Relaxed point defects in Ti4AlC3 (P63/mmc)

Each is one defect in a periodic cell, named by the atoms that it adds and removes. Nearby atoms may have rearranged, and its site needn't be the most stable one. Unless it was free, the lattice is the bulk crystal's, which may come from another functional.

One Ti vacancy (Al14C42Ti55), relaxed in r2SCAN:
111
Lattice="-7.6832 -2.6616 0 6.1466 -5.3231 0 0 0 23.5697" pbc="T T T"
C 0 0 0.025
Ti -1.537 -6.235 1.232
Ti 1.537 -6.206 1.186
Ti 0.003 -3.552 1.186
Ti 3.069 -3.55 1.186
Ti -6.168 -3.536 1.232
Ti -3.073 -3.549 1.186
Ti -1.515 -0.875 1.232
C 0.058 -7.066 2.512
C -1.541 -4.467 2.547
C -4.634 -4.416 2.547
C 1.537 -4.436 2.536
C 4.553 -4.401 2.512
C -3.044 -1.763 2.547
C -0.002 -1.841 2.512
Ti 0.011 -5.366 3.586
Ti -3.08 -5.349 3.585
Ti 3.105 -5.292 3.586
Ti -1.51 -2.655 3.585
Ti -4.629 -2.642 3.585
Ti 1.494 -2.649 3.586
Al -1.533 -6.203 5.907
Al 1.532 -6.212 5.894
Al -6.142 -3.556 5.907
Al 3.077 -3.552 5.894
Al -3.073 -3.549 5.883
Al 0.001 -3.544 5.894
Al -1.545 -0.887 5.907
Ti -3.078 -5.322 8.19
Ti -0.002 -5.317 8.191
Ti 3.069 -5.327 8.191
Ti -4.607 -2.658 8.19
Ti -1.535 -2.666 8.19
Ti 1.542 -2.663 8.191
Ti 0 0 8.181
C 0.001 -7.096 9.245
C 4.608 -4.436 9.245
C 0.001 -1.776 9.245
C -4.609 -4.435 9.254
C -1.538 -4.436 9.254
C 1.537 -4.436 9.251
C -3.073 -1.776 9.254
Ti -1.537 -6.211 10.591
Ti 1.536 -6.211 10.594
Ti -6.146 -3.548 10.591
Ti -3.073 -3.549 10.594
Ti 0 -3.548 10.594
Ti 3.074 -3.549 10.594
Ti -1.536 -0.888 10.591
C -3.073 -5.324 11.794
C 0 -5.323 11.793
C 3.074 -5.323 11.793
C -4.611 -2.662 11.794
C -1.536 -2.661 11.794
C 1.537 -2.661 11.793
C 0 0 11.792
Ti 0 -7.097 12.992
Ti -4.61 -4.436 12.993
Ti -1.537 -4.436 12.993
Ti 1.537 -4.436 12.993
Ti 4.61 -4.436 12.992
Ti -3.073 -1.774 12.993
Ti 0 -1.774 12.992
C -1.537 -6.21 14.338
C 1.537 -6.21 14.338
C -6.146 -3.549 14.338
C -3.073 -3.549 14.338
C 0 -3.549 14.338
C 3.073 -3.549 14.338
C -1.537 -0.887 14.338
Ti -3.073 -5.323 15.397
Ti 0 -5.323 15.397
Ti 3.073 -5.323 15.397
Ti -4.61 -2.662 15.397
Ti -1.537 -2.662 15.397
Ti 1.537 -2.661 15.397
Ti 0 0 15.396
Al -0.001 -7.098 17.676
Al -4.609 -4.435 17.675
Al -1.538 -4.436 17.675
Al 1.537 -4.436 17.676
Al 4.611 -4.436 17.676
Al -3.073 -1.775 17.675
Al 0 -1.773 17.676
Ti -3.074 -5.324 19.952
Ti -0.001 -5.324 19.95
Ti 3.075 -5.324 19.95
Ti -4.61 -2.661 19.952
Ti -1.536 -2.662 19.952
Ti 1.536 -2.66 19.95
Ti 0 0 19.956
C -1.537 -6.21 21.021
C 1.537 -6.209 21.015
C -6.146 -3.548 21.021
C -3.073 -3.549 21.013
C 0.001 -3.549 21.015
C 3.072 -3.549 21.015
C -1.536 -0.888 21.021
Ti 1.537 -4.436 22.348
Ti -0.001 -7.1 22.361
Ti -4.616 -4.431 22.361
Ti -1.538 -4.444 22.361
Ti 4.612 -4.435 22.361
Ti -3.066 -1.772 22.361
Ti -0.002 -1.773 22.361
C -3.074 -5.319 23.563
C 0.002 -5.327 23.558
C 3.076 -5.32 23.558
C -4.606 -2.663 23.563
C -1.54 -2.665 23.563
C 1.532 -2.661 23.558
